Relaxed crystal structures

RbCu2VS4 (Ama2), relaxed in PBE:
{"group": "Ama2", "cell": {"a": 7.531, "b": 18.719, "c": 5.432}, "sites": [["Rb", "4b", 0.25, 0.1829, 0], ["Cu", "4a", 0, 0, 0.2585], ["Cu", "4b", 0.25, 0.397, 0.2438], ["V", "4b", 0.25, 0.3951, 0.7443], ["S", "4b", 0.25, 0.3015, 0.5089], ["S", "4b", 0.25, 0.4932, 0.5118], ["S", "8c", 0.0119, 0.3953, 0.9779]]}

KCuS (Pnma), relaxed in PBE:
{"group": "Pnma", "cell": {"a": 11.313, "b": 5.35, "c": 6.303}, "sites": [["K", "4c", 0.1978, 0.25, 0.4353], ["Cu", "4a", 0, 0, 0], ["S", "4c", 0.1448, 0.25, 0.9329]]}

BaCu2TiS4 (Ama2), relaxed in PBE:
{"group": "Ama2", "cell": {"a": 7.379, "b": 18.017, "c": 5.422}, "sites": [["Ba", "4b", 0.25, 0.172, 0], ["Cu", "4a", 0, 0, 0.2681], ["Cu", "4b", 0.25, 0.3901, 0.2466], ["Ti", "4b", 0.25, 0.3864, 0.7465], ["S", "4b", 0.25, 0.2848, 0.4955], ["S", "4b", 0.25, 0.4919, 0.5083], ["S", "8c", -0.0021, 0.3897, 0.9885]]}

BaCu2TiS4 (Pma2), relaxed in PBE:
{"group": "Pma2", "cell": {"a": 12.943, "b": 5.48, "c": 5.488}, "sites": [["Ti", "2a", 0, 0, 0], ["Cu", "2a", 0, 0, 0.5013], ["Cu", "2b", 0, 0.5, -0.0013], ["S", "4d", 0.1016, 0.2381, 0.2445], ["S", "4d", 0.1014, 0.7577, 0.7639], ["Ba", "2c", 0.25, 0.734, 0.2664]]}

Na2Cu2TiS4 (Cm), relaxed in PBE:
{"group": "Cm", "cell": {"a": 7.761, "b": 7.901, "c": 6.444, "beta": 107.71}, "sites": [["Ti", "2a", 0, 0, 0], ["Cu", "4b", 0.2529, 0.2497, 0.0102], ["S", "2a", 0.2951, 0, 0.2232], ["S", "2a", 0.8164, 0, 0.2205], ["S", "4b", 0.9495, 0.2416, 0.799], ["Na", "4b", 0.1121, 0.2545, 0.4498]]}

CsCu3TiS4 (Pma2), relaxed in PBE:
{"group": "Pma2", "cell": {"a": 15.129, "b": 5.516, "c": 5.518}, "sites": [["Ti", "2a", 0, 0, 0], ["Cu", "2a", 0, 0, 0.5002], ["Cu", "2b", 0, 0.5, 0.0001], ["Cu", "2b", 0, 0.5, 0.503], ["S", "4d", 0.0873, 0.242, 0.2432], ["S", "4d", 0.0875, 0.7578, 0.7591], ["Cs", "2c", 0.25, 0.7362, 0.2647]]}

Cs2Cu2TiS4 (P42/mcm), relaxed in PBE:
{"group": "P4_2/mcm", "cell": {"a": 5.707, "c": 14.028}, "sites": [["Ti", "2b", 0, 0, 0.25], ["Cu", "4e", 0, 0.5, 0.25], ["S", "8o", 0.2363, 0.2363, 0.1601], ["Cs", "4j", 0.2596, 0.2596, 0.5]]}

Cu4TiS4 (R3m), relaxed in PBE:
{"group": "R3m", "cell": {"a": 7.616, "c": 9.907}, "sites": [["Ti", "3a", 0, 0, 0], ["Cu", "9b", 0.8308, 0.1692, 0.1643], ["Cu", "3a", 0, 0, 0.6488], ["S", "3a", 0, 0, 0.2278], ["S", "9b", 0.1682, 0.8318, 0.5886]]}
